Relaxed structures: P42/mnm TiO2(110) on P-4m2 AlInAs2(100) [zincblende (110)]

4 cells of TiO2(110) on 3 of AlInAs2(100), with [001] along [001]; the film is strained by −0.3% and −4.3% in the plane and +0.3% along its normal. The learned potential PET-MAD placed the film on the substrate, for up to three pairs of terminations. DFT then relaxed up to 6 Å on each side of the interface, with the rest of the substrate held and the rest of the film rigid, and the same atoms of each slab alone.

The interface (18 Al, 36 As, 18 In, 96 O and 48 Ti atoms), relaxed in r2SCAN+rVV10:
216
Lattice="0 5.8982 0 -12.4194 0 0 0 0 57.6" pbc="T T F"
As -10.351 4.077 7.117
As -6.212 4.077 7.117
As -2.072 4.077 7.117
In -8.281 5.458 7.771
In -4.142 5.458 7.771
In -0.002 5.458 7.771
Al -10.348 2.947 9.298
Al -6.208 2.947 9.298
Al -2.068 2.947 9.298
As -8.278 1.599 9.363
As -4.139 1.599 9.363
As 0.001 1.599 9.363
As -10.346 4.267 11.42
As -6.206 4.267 11.42
As -2.066 4.267 11.42
In -12.415 5.884 11.458
In -8.275 5.884 11.458
In -4.136 5.884 11.458
As -8.28 1.601 13.504
As -4.14 1.601 13.504
As 0 1.601 13.504
Al -10.35 2.949 13.504
Al -6.21 2.949 13.504
Al -2.07 2.949 13.504
In -8.28 0 15.574
In -4.14 0 15.574
In 0 0 15.574
As -10.35 4.297 15.574
As -6.21 4.297 15.574
As -2.07 4.297 15.574
As -8.28 1.601 17.643
As -4.14 1.601 17.643
As 0 1.601 17.643
Al -10.35 2.949 17.643
Al -6.21 2.949 17.643
Al -2.07 2.949 17.643
In -8.28 0 19.713
In -4.14 0 19.713
In 0 0 19.713
As -10.35 4.297 19.713
As -6.21 4.297 19.713
As -2.07 4.297 19.713
As -8.28 1.601 21.783
As -4.14 1.601 21.783
As 0 1.601 21.783
Al -10.35 2.949 21.783
Al -6.21 2.949 21.783
Al -2.07 2.949 21.783
In -8.28 0 23.853
In -4.14 0 23.853
In 0 0 23.853
As -10.35 4.297 23.853
As -6.21 4.297 23.853
As -2.07 4.297 23.853
Al -6.144 2.875 25.833
As -8.289 1.651 25.905
Al -10.432 2.909 25.893
As -4.067 1.571 25.951
As -0.052 1.552 25.976
Al -2.04 3.034 26.002
In -8.356 5.689 27.728
As -6.166 4.362 27.762
As -10.486 4.331 27.889
In -4.019 5.859 28.054
In -0.061 0.128 28.222
As -2.016 4.192 28.221
Al -6.232 2.615 29.36
As -8.383 1.523 29.685
Al -10.091 3.201 29.994
As -4.413 1.44 30.158
As -12.13 1.764 30.29
Al -2.138 2.544 30.408
O -9.052 3.996 31.273
O -8.591 1.034 31.448
O -2.362 3.838 31.624
O -2.233 1.163 31.752
O -6.686 2.538 32.49
Ti -8.63 5.287 32.545
O -6.696 5.41 32.507
O -0.434 5.33 32.705
Ti -2.366 5.409 32.676
O -10.493 2.446 32.807
O -4.294 5.405 32.764
O -10.49 5.547 32.849
Ti -11.844 1.022 32.941
Ti -5.49 1.009 32.922
Ti -8.577 2.362 32.975
O -4.288 2.527 32.96
O -0.478 2.619 33.065
Ti -5.522 3.97 33.088
Ti -11.58 3.974 33.173
Ti -2.389 2.474 33.266
O -8.533 3.969 33.969
O -8.495 0.971 34.076
O -2.352 0.9 34.224
O -2.398 4.101 34.204
O -5.556 1.007 34.792
O -11.761 1.024 34.887
O -11.665 4.008 34.935
O -5.578 3.992 34.87
O -9.828 2.496 36.071
O -7.395 2.504 36.111
O -3.637 2.494 36.061
O -1.183 2.522 36.113
O -9.823 5.447 36.12
Ti -8.602 1.023 36.189
Ti -2.391 1.024 36.211
Ti -8.618 3.981 36.227
Ti -2.418 4.001 36.191
O -7.398 5.436 36.164
O -1.177 5.438 36.231
Ti -11.723 5.523 36.197
Ti -5.512 5.508 36.179
O -3.643 5.464 36.194
Ti -11.723 2.516 36.281
Ti -5.509 2.527 36.266
O -11.717 1.038 37.465
O -5.508 1.038 37.465
O -11.717 3.987 37.465
O -5.508 3.987 37.465
O -8.611 1.038 38.151
O -2.401 1.038 38.151
O -8.611 3.987 38.151
O -2.401 3.987 38.151
Ti -11.716 1.037 39.434
Ti -5.506 1.037 39.434
O -10.501 2.515 39.431
Ti -8.61 2.513 39.435
O -6.722 2.509 39.436
O -4.291 2.515 39.431
Ti -2.401 2.513 39.435
O -0.512 2.509 39.436
Ti -11.716 3.986 39.434
Ti -5.506 3.986 39.434
O -10.501 5.465 39.431
Ti -8.61 5.462 39.435
O -6.722 5.458 39.436
O -4.291 5.465 39.431
Ti -2.401 5.462 39.435
O -0.512 5.458 39.436
O -8.613 1.038 40.718
O -2.403 1.038 40.718
O -8.613 3.987 40.718
O -2.403 3.987 40.718
O -11.716 1.038 41.403
O -5.506 1.038 41.403
O -11.716 3.987 41.403
O -5.506 3.987 41.403
Ti -8.611 1.037 42.687
Ti -2.401 1.037 42.687
Ti -11.715 2.513 42.687
O -9.827 2.509 42.689
O -7.396 2.515 42.683
Ti -5.505 2.513 42.687
O -3.617 2.509 42.689
O -1.186 2.515 42.683
Ti -8.611 3.986 42.687
Ti -2.401 3.986 42.687
Ti -11.715 5.462 42.687
O -9.827 5.458 42.689
O -7.396 5.465 42.683
Ti -5.505 5.462 42.687
O -3.617 5.458 42.689
O -1.186 5.465 42.683
O -11.717 1.038 43.97
O -5.508 1.038 43.97
O -11.717 3.987 43.97
O -5.508 3.987 43.97
O -8.611 1.038 44.656
O -2.401 1.038 44.656
O -8.611 3.987 44.656
O -2.401 3.987 44.656
Ti -8.605 2.515 45.819
Ti -2.395 2.515 45.819
Ti -8.605 5.464 45.819
Ti -2.395 5.464 45.819
O -10.476 2.509 45.989
O -6.745 2.509 45.989
O -4.266 2.509 45.989
O -0.535 2.509 45.989
O -10.476 5.458 45.989
O -6.745 5.458 45.989
O -4.266 5.458 45.989
O -0.535 5.458 45.989
Ti -11.711 1.036 46.128
Ti -5.501 1.036 46.128
Ti -11.711 3.985 46.128
Ti -5.501 3.985 46.128
O -8.611 1.038 47.2
O -2.401 1.038 47.2
O -8.611 3.987 47.2
O -2.401 3.987 47.2
O -11.72 1.034 47.966
O -5.51 1.034 47.966
O -11.72 3.983 47.966
O -5.51 3.983 47.966
Ti -8.611 1.039 48.976
Ti -2.401 1.039 48.976
Ti -8.611 3.988 48.976
Ti -2.401 3.988 48.976
O -9.786 2.512 49.337
O -3.576 2.512 49.337
O -9.786 5.461 49.337
O -3.576 5.461 49.337
O -7.438 2.513 49.35
O -1.228 2.513 49.35
O -7.438 5.462 49.35
O -1.228 5.462 49.35
Ti -11.717 2.527 49.486
Ti -5.507 2.527 49.486
Ti -11.717 5.476 49.486
Ti -5.507 5.476 49.486
O -11.712 1.044 50.55
O -5.502 1.044 50.55
O -11.712 3.994 50.55
O -5.502 3.994 50.55

The strained slab of P42/mnm TiO2(110) alone (96 O and 48 Ti atoms), relaxed in r2SCAN+rVV10:
144
Lattice="0 5.8982 0 -12.4194 0 0 0 0 32" pbc="T T F"
O -8.583 1.031 6.518
O -2.373 1.032 6.518
O -8.648 3.98 6.518
O -2.439 3.982 6.518
Ti -8.613 2.505 7.582
Ti -2.403 2.507 7.581
Ti -8.613 5.454 7.582
Ti -2.403 5.456 7.582
O -10.548 2.466 7.709
O -6.677 2.547 7.702
O -4.339 2.466 7.71
O -0.467 2.547 7.702
O -6.677 5.415 7.702
O -0.467 5.415 7.701
O -10.548 5.497 7.71
O -4.339 5.497 7.709
Ti -11.794 1.032 8.069
Ti -5.584 1.032 8.069
Ti -11.644 3.981 8.069
Ti -5.434 3.981 8.069
O -8.575 1.032 9.105
O -2.365 1.032 9.105
O -8.647 3.982 9.105
O -2.438 3.982 9.105
O -11.739 1.033 9.852
O -5.529 1.034 9.852
O -11.705 3.982 9.851
O -5.495 3.982 9.851
Ti -8.607 1.032 10.948
Ti -2.397 1.031 10.948
Ti -8.622 3.981 10.948
Ti -2.413 3.98 10.948
O -9.853 2.499 11.085
O -7.378 2.518 11.088
O -3.643 2.499 11.085
O -1.168 2.517 11.087
O -7.378 5.448 11.088
O -1.168 5.448 11.089
O -9.853 5.466 11.086
O -3.643 5.466 11.085
Ti -11.72 2.507 11.234
Ti -5.51 2.505 11.231
Ti -11.72 5.456 11.231
Ti -5.51 5.455 11.233
O -11.72 1.033 12.406
O -5.511 1.033 12.406
O -11.72 3.982 12.406
O -5.511 3.982 12.406
O -8.614 1.033 13.091
O -2.404 1.033 13.091
O -8.614 3.982 13.091
O -2.404 3.982 13.091
Ti -11.718 1.033 14.375
Ti -5.509 1.033 14.375
O -10.504 2.511 14.371
Ti -8.613 2.508 14.375
O -6.725 2.504 14.377
O -4.294 2.511 14.371
Ti -2.403 2.508 14.375
O -0.515 2.504 14.377
Ti -11.718 3.982 14.375
Ti -5.509 3.982 14.375
O -10.504 5.46 14.371
Ti -8.613 5.457 14.375
O -6.725 5.453 14.377
O -4.294 5.46 14.371
Ti -2.403 5.457 14.375
O -0.515 5.453 14.377
O -8.615 1.033 15.658
O -2.406 1.033 15.658
O -8.615 3.982 15.658
O -2.406 3.982 15.658
O -11.719 1.033 16.344
O -5.509 1.033 16.344
O -11.719 3.982 16.344
O -5.509 3.982 16.344
Ti -8.614 1.033 17.627
Ti -2.404 1.033 17.627
Ti -11.718 2.508 17.628
O -9.829 2.504 17.629
O -7.399 2.511 17.624
Ti -5.508 2.508 17.628
O -3.62 2.504 17.629
O -1.189 2.511 17.624
Ti -8.614 3.982 17.627
Ti -2.404 3.982 17.627
Ti -11.718 5.457 17.628
O -9.829 5.453 17.629
O -7.399 5.46 17.624
Ti -5.508 5.457 17.628
O -3.62 5.453 17.629
O -1.189 5.46 17.624
O -11.72 1.033 18.911
O -5.511 1.033 18.911
O -11.72 3.982 18.911
O -5.511 3.982 18.911
O -8.614 1.033 19.596
O -2.404 1.033 19.596
O -8.614 3.982 19.596
O -2.404 3.982 19.596
Ti -8.608 2.51 20.76
Ti -2.398 2.51 20.76
Ti -8.608 5.459 20.76
Ti -2.398 5.459 20.76
O -10.478 2.504 20.93
O -6.748 2.505 20.93
O -4.269 2.504 20.93
O -0.538 2.505 20.93
O -10.478 5.453 20.93
O -6.748 5.454 20.93
O -4.269 5.453 20.93
O -0.538 5.454 20.93
Ti -11.714 1.031 21.068
Ti -5.504 1.031 21.068
Ti -11.714 3.98 21.068
Ti -5.504 3.98 21.068
O -8.613 1.033 22.14
O -2.404 1.033 22.14
O -8.613 3.982 22.14
O -2.404 3.982 22.14
O -11.722 1.029 22.906
O -5.513 1.029 22.906
O -11.722 3.978 22.906
O -5.513 3.978 22.906
Ti -8.614 1.034 23.916
Ti -2.404 1.034 23.916
Ti -8.614 3.983 23.916
Ti -2.404 3.983 23.916
O -9.789 2.507 24.277
O -7.441 2.509 24.291
O -3.579 2.507 24.277
O -1.231 2.509 24.291
O -9.789 5.457 24.277
O -7.441 5.458 24.291
O -3.579 5.457 24.277
O -1.231 5.458 24.291
Ti -11.72 2.523 24.426
Ti -5.51 2.523 24.426
Ti -11.72 5.472 24.426
Ti -5.51 5.472 24.426
O -11.715 1.04 25.49
O -5.505 1.04 25.49
O -11.715 3.989 25.49
O -5.505 3.989 25.49

The interface (18 Al, 36 As, 18 In, 96 O and 48 Ti atoms), relaxed in r2SCAN+rVV10:
216
Lattice="0 5.8982 0 -12.4194 0 0 0 0 57.6" pbc="T T F"
As -8.284 1.471 6.95
As -4.144 1.471 6.95
As -0.004 1.471 6.95
Al -10.353 2.555 7.693
Al -6.213 2.555 7.693
Al -2.074 2.555 7.693
In -12.418 0.035 9.182
In -8.278 0.035 9.182
In -4.138 0.035 9.182
As -10.349 4.321 9.36
As -6.209 4.321 9.36
As -2.07 4.321 9.36
As -8.28 1.577 11.347
As -4.14 1.577 11.347
As 0 1.577 11.347
Al -10.35 2.933 11.402
Al -6.21 2.933 11.402
Al -2.07 2.933 11.402
In -8.28 0 13.445
In -4.14 0 13.445
In 0 0 13.445
As -10.35 4.297 13.445
As -6.21 4.297 13.445
As -2.07 4.297 13.445
As -8.28 1.601 15.515
As -4.14 1.601 15.515
As 0 1.601 15.515
Al -10.35 2.949 15.515
Al -6.21 2.949 15.515
Al -2.07 2.949 15.515
In -8.28 0 17.585
In -4.14 0 17.585
In 0 0 17.585
As -10.35 4.297 17.585
As -6.21 4.297 17.585
As -2.07 4.297 17.585
As -8.28 1.601 19.655
As -4.14 1.601 19.655
As 0 1.601 19.655
Al -10.35 2.949 19.655
Al -6.21 2.949 19.655
Al -2.07 2.949 19.655
In -8.28 0 21.725
In -4.14 0 21.725
In 0 0 21.725
As -10.35 4.297 21.725
As -6.21 4.297 21.725
As -2.07 4.297 21.725
As -8.28 1.601 23.795
As -4.14 1.601 23.795
As 0 1.601 23.795
Al -10.35 2.949 23.795
Al -6.21 2.949 23.795
Al -2.07 2.949 23.795
As -6.153 4.311 25.824
In -8.253 5.838 25.805
In -4.112 0.083 25.927
As -10.365 4.298 25.875
As -2.113 4.282 25.87
In -0.053 5.862 25.85
As -8.262 1.594 27.844
Al -10.389 2.757 27.808
As -0.077 1.605 27.896
Al -6.198 2.982 27.894
As -4.119 1.637 28.049
Al -2.066 3.073 28.035
In -8.217 5.566 29.524
As -10.441 4.255 29.756
In -12.384 0.035 29.948
In -4.192 5.623 29.892
As -6.295 4.061 30.041
As -1.957 4.274 30.174
O -10.902 0.749 31.524
O -10.636 3.697 31.477
O -4.475 0.687 31.777
O -4.365 3.709 31.916
O -8.755 5.221 32.643
Ti -10.686 2.13 32.677
O -8.761 2.193 32.705
O -0.168 5.134 32.806
O -2.524 2.132 32.942
O -6.397 2.228 32.935
Ti -4.46 2.16 32.887
O -0.168 2.296 32.854
O -6.388 5.174 32.999
Ti -10.663 5.151 33.057
O -2.545 5.276 33.059
Ti -7.562 0.758 33.243
Ti -7.618 3.698 33.174
Ti -1.464 3.701 33.165
Ti -4.468 5.081 33.17
Ti -1.263 0.758 33.296
O -10.662 0.755 34.15
O -10.609 3.714 34.18
O -4.498 0.775 34.37
O -4.446 3.659 34.398
O -7.626 0.757 35.023
O -7.643 3.701 34.98
O -1.386 3.698 34.999
O -1.314 0.763 35.065
O -11.907 5.17 36.239
Ti -4.489 0.758 36.273
O -11.905 2.236 36.251
O -9.472 2.217 36.269
O -5.718 2.237 36.311
O -3.247 2.216 36.329
Ti -10.675 3.701 36.287
Ti -4.471 3.697 36.339
O -9.471 5.19 36.267
O -5.717 5.165 36.289
O -3.247 5.185 36.304
Ti -10.698 0.759 36.364
Ti -7.583 2.24 36.391
Ti -1.379 2.257 36.389
Ti -7.583 5.18 36.406
Ti -1.379 5.183 36.416
O -7.584 0.756 37.613
O -1.375 0.756 37.613
O -7.584 3.705 37.613
O -1.375 3.705 37.613
O -10.687 0.756 38.299
O -4.478 0.756 38.299
O -10.687 3.705 38.299
O -4.478 3.705 38.299
Ti -7.582 0.755 39.582
Ti -1.373 0.755 39.582
Ti -10.687 2.231 39.583
O -8.798 2.227 39.584
O -6.368 2.233 39.579
Ti -4.477 2.231 39.583
O -2.589 2.227 39.584
O -0.158 2.233 39.579
Ti -7.582 3.704 39.582
Ti -1.373 3.704 39.582
Ti -10.687 5.18 39.583
O -8.798 5.176 39.584
O -6.368 5.182 39.579
Ti -4.477 5.18 39.583
O -2.589 5.176 39.584
O -0.158 5.182 39.579
O -10.689 0.756 40.866
O -4.479 0.756 40.866
O -10.689 3.705 40.866
O -4.479 3.705 40.866
O -7.582 0.756 41.551
O -1.373 0.756 41.551
O -7.582 3.705 41.551
O -1.373 3.705 41.551
Ti -10.687 0.755 42.834
Ti -4.478 0.755 42.834
O -11.903 2.227 42.836
O -9.473 2.233 42.831
Ti -7.582 2.231 42.835
O -5.693 2.227 42.836
O -3.263 2.233 42.831
Ti -1.372 2.231 42.835
Ti -10.687 3.704 42.834
Ti -4.478 3.704 42.834
O -11.903 5.176 42.836
O -9.473 5.182 42.831
Ti -7.582 5.18 42.835
O -5.693 5.176 42.836
O -3.263 5.182 42.831
Ti -1.372 5.18 42.835
O -7.584 0.756 44.118
O -1.375 0.756 44.118
O -7.584 3.705 44.118
O -1.375 3.705 44.118
O -10.687 0.756 44.803
O -4.478 0.756 44.803
O -10.687 3.705 44.803
O -4.478 3.705 44.803
Ti -10.681 2.232 45.967
Ti -4.472 2.232 45.967
Ti -10.681 5.182 45.967
Ti -4.472 5.182 45.967
O -8.821 2.227 46.137
O -6.343 2.226 46.137
O -2.612 2.227 46.137
O -0.133 2.226 46.137
O -8.821 5.176 46.137
O -6.343 5.175 46.137
O -2.612 5.176 46.137
O -0.133 5.175 46.137
Ti -7.578 0.753 46.275
Ti -1.368 0.753 46.275
Ti -7.578 3.703 46.275
Ti -1.368 3.703 46.275
O -10.687 0.756 47.348
O -4.478 0.756 47.348
O -10.687 3.705 47.348
O -4.478 3.705 47.348
O -7.586 0.752 48.114
O -1.377 0.752 48.114
O -7.586 3.701 48.114
O -1.377 3.701 48.114
Ti -10.688 0.757 49.124
Ti -4.478 0.757 49.124
Ti -10.688 3.706 49.124
Ti -4.478 3.706 49.124
O -11.862 2.23 49.485
O -9.515 2.231 49.498
O -5.653 2.23 49.485
O -3.305 2.231 49.498
O -11.862 5.179 49.485
O -9.515 5.18 49.498
O -5.653 5.179 49.485
O -3.305 5.18 49.498
Ti -7.584 2.245 49.634
Ti -1.374 2.245 49.634
Ti -7.584 5.194 49.634
Ti -1.374 5.194 49.634
O -7.579 0.762 50.698
O -1.369 0.762 50.698
O -7.579 3.711 50.698
O -1.369 3.711 50.698
